Relaxed surfaces of Sr7TiSc6O18 (R-3)

Miller indices refer to the conventional cell with roughly a = 15.1 Å, c = 6.9 Å. A slab's termination, or an adsorbate's site, needn't be the most stable one. Unless it was free, the lattice is the bulk crystal's, which may come from another functional.

A (11-20) slab (36 O, 12 Sc, 14 Sr and 2 Ti atoms), relaxed in r2SCAN with the first 30 atoms held:
64
Lattice="6.826 0 0 2.2753 8.7603 0 0 0 31.1013" pbc="T T F"
O 4.533 7.203 12.124
O 6.725 3.062 12.355
Sr 6.864 5.797 12.677
O 2.258 1.096 12.923
Sc 3.394 5.666 12.992
O 2.74 3.788 13.312
O 6.843 8.299 13.29
Sc 1.119 2.616 13.82
Sr 4.589 2.279 13.864
O 2.175 6.711 14.111
O 5.015 5.52 14.26
O 6.927 1.014 14.708
Sr 4.513 8.075 14.784
Sc 7.982 8.282 15.054
O 7.291 3.833 15.287
O 4.086 0.548 15.815
Sc 5.67 4.858 16.047
Sr 2.313 5.065 16.317
O 4.45 3.367 16.393
O 8.636 7.62 16.841
O 4.651 6.429 16.991
Sr 6.788 2.102 17.238
Sc 3.432 1.764 17.282
O 1.811 0.593 17.789
O 6.808 4.841 17.812
Sc 3.432 7.474 18.109
O 2.293 3.284 18.178
Sr 6.788 7.344 18.424
O 4.651 1.318 18.746
O 2.293 5.938 18.977
O 5.015 8.26 7.791
Sc 1.196 0.34 8.543
O 2.208 7.617 8.733
Sr 4.558 0.545 8.805
O 6.729 1.831 9.217
Sr 4.582 6.276 9.599
O 4.068 3.848 9.667
Sc 7.984 6.272 9.756
O 6.683 4.842 10.056
O 2.182 0.493 10.289
Sc 5.725 3.098 10.395
O 6.797 7.601 10.579
Sr 2.234 3.02 10.846
O 2.313 5.869 11.237
O 4.554 1.497 11.312
Sr 0.004 0.001 11.782
Ti 3.374 0.02 11.791
Ti 1.176 4.36 19.31
Sr 4.547 4.38 19.319
O 6.822 2.884 19.789
O 4.513 7.272 19.864
Sr 2.317 1.36 20.255
O 6.855 5.54 20.522
Sc 5.651 1.283 20.706
O 2.368 3.887 20.813
O 6.969 8.299 21.045
Sc 5.668 6.868 21.345
O 0.482 0.532 21.435
Sr 2.244 6.864 21.502
O 4.648 2.549 21.885
Sr 6.818 3.835 22.296
O 4.618 5.524 22.369
Sc 3.354 4.04 22.558
O 1.811 4.88 23.31

A (02-21) slab (54 O, 18 Sc, 21 Sr and 3 Ti atoms), relaxed in r2SCAN with the first 45 atoms held:
96
Lattice="9.8717 0 0 -1.7892 9.7082 0 0 0 30.5993" pbc="T T F"
O 1.749 4.53 12.104
O 7.451 7.128 12.157
Sr 3.053 2.229 12.349
O 8.1 2.484 12.272
O 2.838 7.32 12.434
Sc 6.61 1.235 12.501
Sr 0 0 12.933
O 5.245 2.388 13.432
Sc 1.473 8.473 13.365
Sr 5.029 7.479 13.516
O -0.017 7.224 13.593
O 0.632 2.58 13.709
O 6.333 5.178 13.761
Sc 7.991 6.375 14.042
O 2.423 0.516 14.166
O 7.108 0.358 14.339
Sr 1.508 5.103 14.473
Sc 4.953 4.019 14.661
Sr 8.273 2.81 14.978
O 3.079 3.125 14.979
O 7.229 7.749 15.209
O 2.349 8.338 15.228
Ti 1.573 1.89 15.3
O 8.88 5.15 15.372
O 4 5.738 15.39
O 0.068 0.655 15.621
Sr 4.745 0.969 15.622
Sc 6.276 9.469 15.938
Sr -0.15 8.385 16.126
O 5.911 3.422 16.26
O 0.724 3.264 16.433
Sc 3.238 7.113 16.557
O 4.896 8.31 16.838
O 2.515 1.199 16.891
O 1.375 6.264 17.006
Sr 6.2 6.009 17.083
O 7.774 1.392 17.167
Sc -0.115 5.015 17.235
Sr 3.147 3.78 17.666
Sc 6.408 2.544 18.098
O 8.391 6.167 18.166
O 4.918 1.295 18.327
Sr 0.093 1.55 18.25
O 3.778 6.36 18.442
O -0.392 8.957 18.495
O 9.281 3.125 8.139
O 6.22 3.729 8.644
Sr 5 6.041 8.583
Sc 8.071 4.474 8.775
O 3.015 1.659 8.864
O 5.51 8.438 9.037
Sr 1.484 3.724 9.135
Sc 4.772 2.526 9.389
O 7.333 6.332 9.351
Sr 8.244 1.101 9.544
O 2.447 6.202 9.493
Sc 1.776 0.422 9.908
O -1.649 8.947 10.045
Sr 3.424 8.639 10.347
O -0.819 4.537 10.543
Ti 6.599 7.809 10.474
O 5.758 1.337 10.557
O 4.074 3.89 10.58
O 0.85 1.904 10.799
O 5.053 6.562 10.936
Sr -0.219 6.866 10.993
Sc 3.154 5.664 11.239
O 1.048 9.309 11.314
Sr 6.528 4.572 11.53
O 5.816 9.256 11.597
Sc 0.046 3.308 11.971
Sc 3.119 0.409 18.749
O 5.384 4.158 18.848
O 0.473 4.16 19.091
Sr 4.744 8.738 19.28
Sc 8.105 7.798 19.472
O 6.234 6.782 19.637
O 7.691 2.596 19.696
O 2.3 1.813 19.832
Sr 1.634 6.591 19.799
O 7.16 9.596 19.948
O 2.16 8.962 20.109
Ti 4.726 5.693 20.299
Sr 7.829 4.929 20.411
Sc 1.378 3.35 20.649
O 2.994 4.49 20.565
O -0.646 7.202 20.907
Sc 8.23 1.325 21.055
Sr 4.714 2.536 21.078
O 3.851 7.135 21.171
O 6.393 0.591 21.468
O 5.669 4.732 21.481
Sr -0.192 9.688 21.625
O 0.099 2.159 21.683
Sc 3.171 9.011 21.886
O 3.638 0.46 22.602

A (3-2-12) slab (72 O, 24 Sc, 28 Sr and 4 Ti atoms), relaxed in r2SCAN with the first 52 atoms held:
128
Lattice="9.8717 0 0 3.1466 16.3376 0 0 0 27.0606" pbc="T T F"
O 9.48 6.962 11.604
Sr 4.786 0.054 11.984
O 3.129 8.969 12.036
Sr 8.176 9.235 12.037
Sc 11.321 15.05 12.028
Sc 1.341 1.146 12.118
O 3.215 2.094 12.073
Ti 4.72 3.369 12.124
Sr 1.548 4.343 12.082
Sc 8.099 5.592 12.13
Sr 11.229 11.538 12.124
Sc 7.967 12.845 12.069
Sr 7.892 2.395 12.165
O 6.225 4.644 12.174
Sc 11.137 8.026 12.22
Sc 4.619 10.23 12.179
Sr 4.411 13.84 12.211
O 9.457 14.106 12.212
Sr 4.654 6.683 12.264
O 3.106 16.114 12.643
O 2.155 6.468 13.138
O 7.146 7.026 13.326
O 6.602 13.678 13.293
O 5.662 2.247 13.447
O 9.057 4.557 13.487
O 3.78 11.674 13.454
O 3.87 4.356 13.607
O 8.465 11.473 13.574
O 11.861 13.782 13.614
O 10.376 9.003 13.735
O 1.049 2.351 13.767
O 5.496 9.561 13.923
O 7.691 16.253 14.417
O 8.065 1.923 14.849
Sr 3.24 2.189 14.849
Sc 6.385 8.004 14.841
Sr 2.996 9.346 14.797
Sr 6.293 4.492 14.937
Sc 3.031 5.799 14.881
Sc 9.423 10.438 14.931
O 11.297 11.385 14.886
Ti 2.931 12.661 14.937
Sr 9.631 13.635 14.895
Sc 6.31 14.884 14.943
Sc 6.201 0.98 15.032
Sc 9.555 3.184 14.992
Sr 9.347 6.795 15.024
O 4.521 7.061 15.024
Sr 6.102 11.686 14.978
O 4.436 13.936 14.987
Sr 12.737 15.975 15.077
O 8.042 9.068 15.456
O 4.163 4.314 8.11
O 0.825 1.896 8.328
O 5.11 9.686 8.286
O 8.662 11.699 8.262
O 10.682 15.952 8.414
O 4.556 13.962 8.684
O 2.159 7.262 8.82
Sr 6.317 11.588 9.011
Sr 12.948 16.163 9.011
O 11.295 11.53 9.083
Sr 3.163 2.462 9.152
Sc 3.27 5.676 9.157
O 8.264 9.026 9.179
Sr 9.607 13.753 9.192
O 7.768 16.169 9.228
Sc 9.922 3.356 9.347
Sr 9.809 6.939 9.272
Sc 6.194 8.516 9.28
Sc 3.07 12.702 9.349
Sc 6.357 0.729 9.419
Sr 2.924 9.357 9.356
Ti 9.494 10.55 9.372
Sr 6.092 4.605 9.495
Sc 6.156 14.979 9.48
O 1.502 4.586 9.562
O 5.168 6.857 9.752
O 8.435 4.633 10.156
O 7.09 13.532 10.345
O 5.626 2.411 10.48
O 12.035 13.993 10.522
O 10.58 9.345 10.64
O 4.035 11.666 10.657
O 3.851 4.598 10.93
O 8.923 11.433 10.875
O 5.32 15.96 10.922
O 10.072 2.29 11.014
O 6.079 9.61 10.962
O 7.172 0.245 11.199
O 10.351 15.784 15.861
O 7.45 13.739 16.047
O 2.331 0.069 16.139
O 1.572 6.42 16.098
O 3.8 11.431 16.13
O 8.599 4.596 16.186
O 3.616 4.364 16.404
O 6.942 6.684 16.421
O 5.487 2.036 16.538
O 11.897 13.619 16.581
O 0.56 2.498 16.715
O 9.087 11.396 16.905
O 2.482 9.173 17.309
O 6.149 11.444 17.499
Sc 1.495 1.05 17.58
Sr 11.43 11.425 17.566
Sc 11.165 15.3 17.642
Sc 4.581 3.327 17.711
Ti 8.028 5.48 17.689
Sr 4.726 6.673 17.704
Sc 7.6 12.674 17.713
Sc 1.457 7.514 17.78
Sr 7.713 9.09 17.788
O 12.901 16.198 17.833
Sr 7.915 2.277 17.869
O 9.258 7.004 17.882
Sc 4.38 10.354 17.903
Sr 4.487 13.568 17.909
Sr 1.333 4.441 18.05
O 6.227 4.5 17.977
Sr 7.721 16.204 18.05
O 5.492 8.767 18.241
O 3.094 2.067 18.376
O 6.84 0.077 18.646
O 6.826 14.133 18.733
O 8.86 4.33 18.799
O 2.541 6.344 18.774
O 3.487 11.715 18.951

A (21-31) slab (54 O, 18 Sc, 21 Sr and 3 Ti atoms), relaxed in r2SCAN with the first 32 atoms held:
96
Lattice="9.0509 0 0 1.9515 12.4807 0 0 0 26.1142" pbc="T T F"
Sr 0.1 0.016 11.716
Sr 1.715 3.559 11.775
O 3.172 9.261 11.829
Sr 5.692 1.791 11.916
O 8.349 2.671 11.867
O 4.396 4.194 11.855
Sr 7.335 5.246 11.908
O 6.321 7.821 11.949
Sr 8.978 8.701 11.9
O 2.447 1.231 11.987
O 1.223 6.298 11.961
Sr 3.904 6.933 12.041
Sr 5.519 10.476 12.1
O 7.494 0.565 13.434
O 9.974 10.087 13.656
O 6.625 12.411 13.676
Sc 4.521 4.33 13.804
O 8.275 7.069 13.766
O 7.248 9.684 13.838
Sc 2.905 9.765 13.812
O 3.611 11.591 13.802
Sc 2.924 0.78 13.891
Sc 8.079 2.477 13.941
Ti 6.477 7.869 13.916
O 9.343 4.147 14.03
Sc 0.998 5.973 14.02
O 5.706 6.054 13.994
Sc 8.433 11.408 14.028
O 4.679 8.669 14.066
O 6.329 3.327 14.156
O 2.98 5.651 14.176
O 3.509 2.693 14.398
O 4.82 4.203 7.782
O 2.676 10.246 7.803
O 8.41 11.594 7.831
O 8.186 2.629 7.889
Sr 5.144 10.82 7.904
O 2.968 1.084 7.979
Sr 5.532 1.725 8.04
Sr 1.701 3.155 7.994
Sr 3.903 6.81 8.011
Sr 8.899 0.025 8.119
Sr 9.398 9.23 8.104
Sr 7.186 4.946 8.204
O 5.483 8.508 8.242
O 8.334 7.191 9.299
O 2.12 7.806 9.29
O 2.616 4.926 9.489
O 0.96 1.827 9.803
Sc 4.598 4.419 9.832
O 8.938 4.464 9.85
O 5.461 6.175 9.834
Sc 8.208 11.599 9.776
Sc 6.55 8 9.857
Sc 2.755 9.711 9.903
Sc 2.755 0.723 10.03
O 7.466 0.826 10.001
Ti 8.21 2.593 9.955
O 6.37 3.335 9.951
Sc 1.055 6.189 9.992
O 4.02 11.362 10.023
O 4.741 0.436 10.108
O 7.225 9.9 10.206
O 10.022 10.556 10.151
O 2.684 0.615 15.934
O 8.552 2.089 15.851
Sr 7.425 5.26 15.915
O 9.877 6.479 15.941
O 6.625 7.793 15.863
O 2.627 9.54 15.871
Sr 3.91 7.104 15.965
Sr 9.161 8.812 15.971
O 8.481 11.585 15.971
Sr 5.356 1.496 16.067
Sr 5.518 10.435 16.14
Sr 1.965 3.285 16.185
Sr 2.123 12.175 16.189
O 3.142 5.167 17.388
O 6.47 3.117 17.579
O 3.737 2.471 17.716
O 9.163 4.46 17.734
Ti 2.764 0.616 17.779
Sc 8.443 2.674 17.773
O 5.863 5.87 17.782
Sc 1.411 6.05 17.771
O 4.601 8.695 17.766
O 3.934 11.427 17.85
Sc 6.284 7.836 17.863
O 7.553 9.392 17.859
Sc 2.715 9.622 17.933
O 6.538 12.356 17.915
Sc 8.226 11.187 17.966
O 1.091 1.549 18.055
Sc 4.79 4.14 18.072
O 10.172 10.93 18.086
O 1.683 7.926 18.194

A (01-12) slab (72 O, 24 Sc, 28 Sr and 4 Ti atoms), relaxed in r2SCAN with the first 54 atoms held:
128
Lattice="9.0509 0 0 0 15.1732 0 0 0 29.4488" pbc="T T F"
Sc 4.411 4.289 12.11
Sr 0.1 12.147 12.107
O 0.729 6.989 12.205
O 0.94 14.807 12.346
Sr 1.643 2.106 12.508
O 8.892 4.057 12.559
Sc 6.481 9.649 12.647
O 1.659 9.94 12.655
O 4.888 2.503 12.909
O 2.661 4.636 12.915
Ti 8.193 0 13.073
Sr 3.667 7.587 13.073
O 4.674 10.538 13.23
O 2.447 12.67 13.236
O 5.676 5.233 13.49
Sc 0.854 5.524 13.498
O 7.494 11.116 13.586
Sr 5.692 13.067 13.638
O 6.395 0.367 13.799
O 6.606 8.184 13.94
Sr 7.235 3.026 14.039
Sc 2.924 10.884 14.036
O 8.349 13.641 14.307
Sc 4.621 1.235 14.515
O 8.964 1.165 14.466
Sr 0.237 8.507 14.493
O 2.639 1.554 14.676
O 8.364 6.032 14.773
Sc 6.381 6.352 14.934
O 2.039 6.421 14.982
Sr 1.715 14.253 14.956
O 2.654 9.119 15.142
Sr 3.768 4.56 15.41
Sc 8.079 11.876 15.413
O 4.396 14.575 15.509
O 4.607 7.22 15.65
Sr 5.31 9.693 15.811
O 3.509 11.644 15.862
Sc 1.098 2.062 15.951
O 5.327 2.353 15.959
O 8.555 10.089 16.213
O 6.329 12.222 16.219
Sr 7.335 0 16.376
Ti 2.809 7.587 16.376
O 8.341 2.951 16.533
O 6.115 5.084 16.539
O 0.292 12.82 16.794
Sc 4.521 13.111 16.801
O 2.11 3.529 16.89
Sr 0.308 5.48 16.941
O 1.012 7.953 17.103
O 1.223 0.598 17.243
Sc 6.591 3.297 17.339
Sr 1.851 10.613 17.342
O 4.16 1.371 7.915
Sc 6.068 1.203 7.984
O 1.253 13.691 7.991
Sr 3.505 14.029 8.612
O 3.519 6.006 8.808
O 5.848 7.506 8.792
Sr 5.788 4.859 8.883
Sc 0.817 11.999 8.915
O 6.253 14.731 8.921
O 6.968 2.445 9.112
Sr 6.768 9.676 9.319
Sc 2.989 2.203 9.388
O 5.209 11.663 9.362
O 1.215 10.151 9.551
O 8.121 12.254 9.734
Ti 4.349 7.268 9.817
O 1.183 2.965 9.928
Sr 0.066 14.992 9.909
O 7.984 5.103 9.987
Sc 6.303 13.09 10.127
Sr 1.596 5.573 10.188
O 4.262 3.304 10.299
O 2.829 0.547 10.446
O 2.018 12.759 10.368
Sc 8.366 3.28 10.583
O 2.743 7.964 10.608
Sr 3.541 10.603 10.759
O 4.925 6.007 11.065
Sc 0.957 8.888 11.126
O 5.275 8.851 11.124
Sr 5.675 0.957 11.249
O 8.017 9.143 11.35
O 4.716 13.748 11.406
O 8.059 1.523 11.742
Sr 7.225 6.674 11.678
Sc 2.743 13.955 11.709
O 7.431 14.017 11.696
O 2.943 6.063 17.707
Sc 8.259 8.804 17.739
Sr 3.777 0.912 17.771
O 3.572 8.743 17.753
O 6.286 9.012 18.043
O 2.985 13.616 18.099
Sr 5.328 6.629 18.2
Sc 0.995 13.872 18.322
O 5.727 13.908 18.324
O 6.077 1.58 18.384
Sr 7.461 12.157 18.689
O 8.259 14.795 18.84
Sc 2.636 4.306 18.866
O 8.174 7.039 19.003
O 6.74 4.282 19.15
O 8.985 10.001 19.08
Sr 0.356 2.013 19.261
Sc 4.7 9.67 19.322
O 3.018 2.484 19.461
O 0.768 4.622 19.521
Sr 1.885 7.768 19.539
Ti 6.654 0.319 19.631
O 2.882 10.506 19.715
O 0.737 12.609 19.898
Sc 8.013 5.383 20.061
O 5.794 11.097 20.087
Sr 4.234 13.084 20.13
O 4.034 5.142 20.337
O 4.749 8.029 20.527
Sc 1.135 10.761 20.534
O 7.483 1.581 20.641
Sr 5.214 2.727 20.566
O 5.155 0.08 20.657
Sr 7.498 8.731 20.837
O 6.843 6.215 21.534
Sc 4.934 6.383 21.465
O 0.698 9.069 21.457

A (10-10) slab (54 O, 18 Sc, 21 Sr and 3 Ti atoms), relaxed in r2SCAN:
96
Lattice="6.826 0 0 0 15.1732 0 0 0 28.8227" pbc="T T F"
Sr 0.001 9.371 7.924
O 6.504 2.666 8.088
Sc 5.774 13.311 8.411
O 0.092 14.829 8.556
O 0.292 7.13 8.74
Sc 1.014 1.533 8.753
O 2.779 2.527 8.762
O 4.74 8.624 8.845
Sr 4.793 1.263 9.037
O 2.129 10.025 9.006
O 6.333 11.607 9.094
O 4.203 13.972 9.265
Sr 6.766 4.71 9.396
O 4.46 5.932 9.503
Sc 3.462 4.218 9.662
Sr 2.491 7.717 9.817
Ti 5.687 7.537 9.978
Sc 1.131 10.841 10.393
Sr 4.467 10.499 10.51
O 6.673 9.205 10.557
O 0.469 1.607 10.669
O 4.906 3.439 10.732
O 2.101 4.609 10.989
O 1.855 12.649 11.089
Sc 3.469 13.905 11.22
O 6.673 6.334 11.326
O 4.567 0.563 11.534
O 4.427 7.918 11.531
Sr 0.085 14.318 11.491
Sc 5.732 2.08 11.982
O 2.138 9.945 11.998
O 4.777 12.712 12.049
Sr 2.357 2.107 12.236
Sr 4.512 5.53 12.445
Sc 1.164 5.508 12.679
O 2.321 14.745 12.83
Sr 0.021 8.495 12.942
Sc 3.346 8.826 13.053
O 2.365 6.977 13.21
O 4.981 10.065 13.256
O 0.145 1.258 13.352
O 4.713 2.838 13.604
Sr 2.298 12.01 13.644
Sc 5.65 11.875 13.789
O 1.904 4 13.874
O 6.709 13.731 13.891
O 6.423 5.795 13.951
Ti 1.138 0 14.411
Sr 4.551 0 14.411
O 2.392 1.442 14.932
O 2.678 9.379 14.872
O 0.371 11.173 14.949
Sc 3.452 3.298 15.034
Sr 6.803 3.163 15.178
O 4.388 12.335 15.219
O 2.13 13.915 15.471
O 4.12 5.108 15.566
O 6.737 8.196 15.613
Sc 5.755 6.348 15.77
Sr 2.255 6.679 15.881
O 6.78 0.428 15.993
Sc 1.111 9.665 16.144
Sr 4.589 9.643 16.378
Sr 6.745 13.066 16.587
O 4.324 2.462 16.774
O 0.137 5.228 16.825
Sc 3.369 13.094 16.841
Sr 2.19 0.856 17.331
O 4.674 7.255 17.292
O 4.534 14.611 17.289
O 2.429 8.84 17.497
Sc 5.632 1.268 17.603
O 0.421 2.524 17.734
O 0.174 10.564 17.834
O 4.195 11.734 18.091
O 1.806 13.566 18.154
Sr 4.634 4.674 18.313
O 2.428 5.969 18.266
Sc 1.144 4.333 18.43
Ti 3.414 7.637 18.844
Sr 6.61 7.456 19.006
Sc 5.639 10.956 19.161
O 4.641 9.241 19.32
Sr 2.335 10.463 19.427
O 4.899 1.201 19.558
O 2.769 3.566 19.728
O 0.146 5.148 19.817
Sr 4.309 13.91 19.786
O 4.362 6.549 19.978
O 1.983 8.043 20.082
O 6.322 12.646 20.061
Sc 1.261 13.641 20.07
O 2.183 0.344 20.267
Sc 3.327 1.862 20.411
O 2.597 12.507 20.735
Sr 2.274 5.802 20.899

A (40-41) slab (72 O, 24 Sc, 28 Sr and 4 Ti atoms), relaxed in r2SCAN with the first 49 atoms held:
128
Lattice="12.6323 0 0 3.5197 12.1321 0 0 0 27.1233" pbc="T T F"
Sc 12.574 5.321 11.576
O 9.741 11.007 11.617
O 8.263 4.749 11.653
O 4.265 6.147 11.73
Sr 12.371 11.926 11.743
O 1.715 4.419 11.889
O 2.993 0.304 11.979
O 10.688 6.111 12.055
Ti 8.775 6.591 12.14
O 6.863 7.071 12.226
O 11.038 0.747 12.301
O 3.203 8.764 12.391
Sr 5.179 1.256 12.537
O 13.285 7.036 12.55
O 9.288 8.434 12.627
O 7.81 2.175 12.663
Sc 4.976 7.862 12.704
Sr 1.43 2.225 12.94
O 6.043 9.614 12.925
Sc 13.855 8.862 12.963
O 3.929 3.41 13.196
Sr 9.983 3.713 13.267
O 12.01 9.768 13.376
Sc 10.097 10.163 13.503
Sr 6.316 4.744 13.62
Sc 6.055 11.457 13.737
O 4.143 11.852 13.865
Sr 2.649 5.775 13.973
O 8.703 6.078 14.045
Sc 11.41 0.626 14.277
Sr 11.202 7.263 14.301
O 10.109 12.007 14.315
Sc 7.656 1.627 14.536
O 3.345 1.055 14.613
O 4.823 7.313 14.577
O 11.979 2.453 14.69
Sr 7.453 8.232 14.703
O 9.43 0.725 14.849
O 14.227 8.742 14.939
O 5.77 2.417 15.015
Ti 3.857 2.897 15.1
O 1.945 3.377 15.186
O 9.64 9.185 15.261
O 10.917 5.07 15.351
O 8.367 3.342 15.51
Sr 3.781 9.694 15.497
O 4.37 4.74 15.587
O 6.411 10.613 15.623
Sc 12.691 4.168 15.665
O 10.439 6.962 7.858
Sc 12.336 6.911 8.03
O 6.74 8.083 8.124
Sr 0.259 0.259 8.187
Sr 9.17 1.382 8.32
O 2.463 1.721 8.339
Sc 8.731 8.017 8.394
Sr 4.676 2.773 8.534
O 3.038 9.883 8.533
O 11.427 2.411 8.625
O 13.301 8.397 8.621
Sc 5.067 9.186 8.656
O 8.198 3.513 8.949
O 12.055 10.891 8.951
Sr 1.133 3.495 9.228
O 9.338 9.672 9.158
Ti 13.748 10.248 9.233
O 3.328 4.582 9.347
O 5.607 10.928 9.366
O 4.811 0.594 9.583
Sr 10.021 4.888 9.587
O 12.604 5.749 9.554
O 14.382 12.054 9.565
Sc 9.929 11.57 9.712
Sc 2.832 0.513 9.942
O 7.623 1.058 10.079
Sr 6.264 6.181 10.055
O 8.713 7.084 10.145
O 4.939 8.281 10.285
Sr 2.583 7.419 10.36
O 0.817 1.248 10.493
Sc 11.546 1.699 10.595
Sc 7.476 2.996 10.769
O 5.552 3.479 10.773
Sr 11.076 8.568 10.804
O 13.659 9.748 10.976
Sr 7.528 9.479 11.068
O 11.587 3.57 11.329
Sc 3.73 4.341 11.328
Sr 3.789 10.896 11.455
O 13.586 5.963 15.65
Sc 8.94 5.118 15.988
Sr 12.392 10.726 16.028
O 15.16 11.838 16.129
Sr 8.684 12.068 16.241
O 7.101 6.016 16.333
Sc 5.189 6.465 16.5
Sr 1.566 0.829 16.624
Sc 13.664 7.775 16.682
O 11.734 8.09 16.708
O 7.6 1.213 16.875
Sr 10.01 2.056 16.962
O 3.937 2.377 17.048
Sr 6.376 3.306 17.232
O 5.009 8.386 17.157
Sc 9.865 8.926 17.4
O 7.81 8.865 17.544
Sc 6.237 10.028 17.531
O 14.487 9.58 17.588
O 12.691 3.83 17.694
Sr 2.662 4.633 17.691
O 10.408 10.799 17.724
O 9.244 4.743 17.907
Ti 15.036 11.358 17.881
O 4.196 10.804 18.072
O 6.892 11.923 18.113
Sr 11.471 6.056 18.169
O 4.705 5.855 18.33
O 14.214 6.755 18.317
O 13.205 12.038 18.298
Sc 7.572 0.282 18.52
O 12.152 1.108 18.456
Sr 7.781 6.669 18.664
Sc 3.953 1.475 18.841
O 9.884 7.568 18.833
Sr 3.443 8.072 18.901
O 5.931 1.451 19.092
Sc 12.965 2.613 19.179
O 2.234 2.54 19.328

A (14-50) slab (72 O, 24 Sc, 28 Sr and 4 Ti atoms), relaxed in r2SCAN with the first 52 atoms held:
128
Lattice="6.826 0 0 2.2753 23.1775 0 0 0 26.8171" pbc="T T F"
O 6.725 14.908 11.722
Sr 6.788 19.884 11.743
O 5.015 1.415 11.816
O 6.808 5.03 11.811
Sc 3.432 9.95 11.821
Sr 2.313 22.986 11.843
Sc 3.394 0.142 11.913
Sr 2.313 3.521 11.874
Sc 7.945 16.431 11.883
Ti 1.138 6.622 11.975
Sr 4.551 6.622 11.975
Sc 5.707 13.103 12.037
Sc 5.67 3.294 12.129
O 2.293 8.214 12.138
Sr 6.788 9.724 12.075
O 4.086 11.83 12.134
Sr 2.237 13.436 12.106
Sc 3.432 19.991 12.066
Sr 4.589 16.538 12.207
O 4.651 21.514 12.228
O 8.636 20.711 13.12
O 0.465 2.741 13.279
O 2.293 5.685 13.272
O 6.927 12.202 13.275
O 6.927 17.606 13.289
O 6.808 7.277 13.435
O 4.568 14.245 13.382
O 4.45 3.916 13.528
O 4.45 9.32 13.542
O 2.258 15.837 13.545
O 4.086 18.781 13.538
O 2.74 0.811 13.697
O 6.725 0.008 14.59
Sr 6.788 4.984 14.61
Sr 2.313 8.086 14.711
O 7.291 9.692 14.683
Sr 4.589 11.798 14.742
O 2.258 13.308 14.679
Sc 5.707 18.228 14.688
Sc 1.119 1.531 14.751
Sc 5.67 8.419 14.78
Ti 3.413 14.9 14.842
Sr 6.826 14.9 14.842
Sc 3.432 5.091 14.934
Sr 2.237 18.001 14.943
Sc 7.982 21.38 14.905
Sc 7.945 11.572 14.996
O 4.568 16.492 15.006
O 6.361 20.107 15.001
Sr 4.513 21.714 14.974
Sr 4.589 1.638 15.074
O 4.651 6.614 15.095
O 7.191 7.31 8.083
O 4.637 13.976 8.131
O 1.728 16.151 8.065
O 1.996 10.524 8.266
O 6.481 22.714 8.28
O 2.575 3.129 8.526
Sc 3.225 15.147 8.835
O 6.844 20.055 8.764
O 4.443 6.541 8.855
Sr 4.165 11.853 8.856
Sr 6.656 14.883 8.907
O 4.738 16.764 8.857
O 2.403 23.041 8.878
Sc 1.219 1.665 9.016
Sc 5.731 8.029 9.052
Sr 2.262 8.328 9.075
Ti 7.717 21.712 9.126
Sc 3.329 4.917 9.175
Sr 2.464 18.104 9.168
Sc 5.873 18.265 9.246
Sr 4.609 1.701 9.314
Sr 6.731 5.159 9.349
Sr 4.537 21.541 9.337
Sc 7.974 11.74 9.488
O 2.205 13.396 9.538
O 6.77 2.747 9.861
O 4.525 9.364 10.192
O 6.191 12.377 10.172
O 2.338 20.642 10.301
O 2.098 5.806 10.401
O 2.256 0.935 10.55
O 4.428 4.128 10.546
O 7.262 17.754 10.51
O 4.608 19.114 10.528
O 6.696 7.545 10.744
O 2.764 16.012 10.802
O 6.941 22.144 10.771
O 1.777 10.816 11.109
O 2.774 10.706 15.708
O 1.787 5.51 16.015
O 6.71 22.556 16.046
O 4.68 13.977 16.073
O 6.768 2.408 16.289
O 4.115 3.768 16.307
O 6.949 17.394 16.271
O 2.295 20.587 16.267
O 2.452 15.716 16.416
O 2.213 0.88 16.516
O 5.185 9.145 16.645
O 6.852 12.158 16.625
O 4.606 18.774 16.956
O 2.346 8.126 17.279
Sc 3.402 9.782 17.329
Sr 4.646 16.363 17.468
Sr 6.767 19.821 17.503
Sr 2.289 23.158 17.48
Sc 5.503 3.257 17.571
Sr 2.086 3.418 17.649
Sc 8.048 16.604 17.643
Sr 2.288 13.194 17.742
Ti 5.934 22.987 17.692
Sc 5.645 13.493 17.765
Sc 3.332 19.857 17.801
Sr 4.72 6.639 17.91
O 4.422 21.659 17.939
O 6.639 4.758 17.96
Sc 1.326 6.375 17.982
Sr 7.212 9.668 17.961
O 6.934 14.981 17.962
O 4.533 1.467 18.053
O 1.976 18.393 18.291
O 7.171 21.985 18.537
O 2.555 10.998 18.551
O 6.739 7.546 18.686
O 4.186 14.212 18.734
O 2.822 5.371 18.752
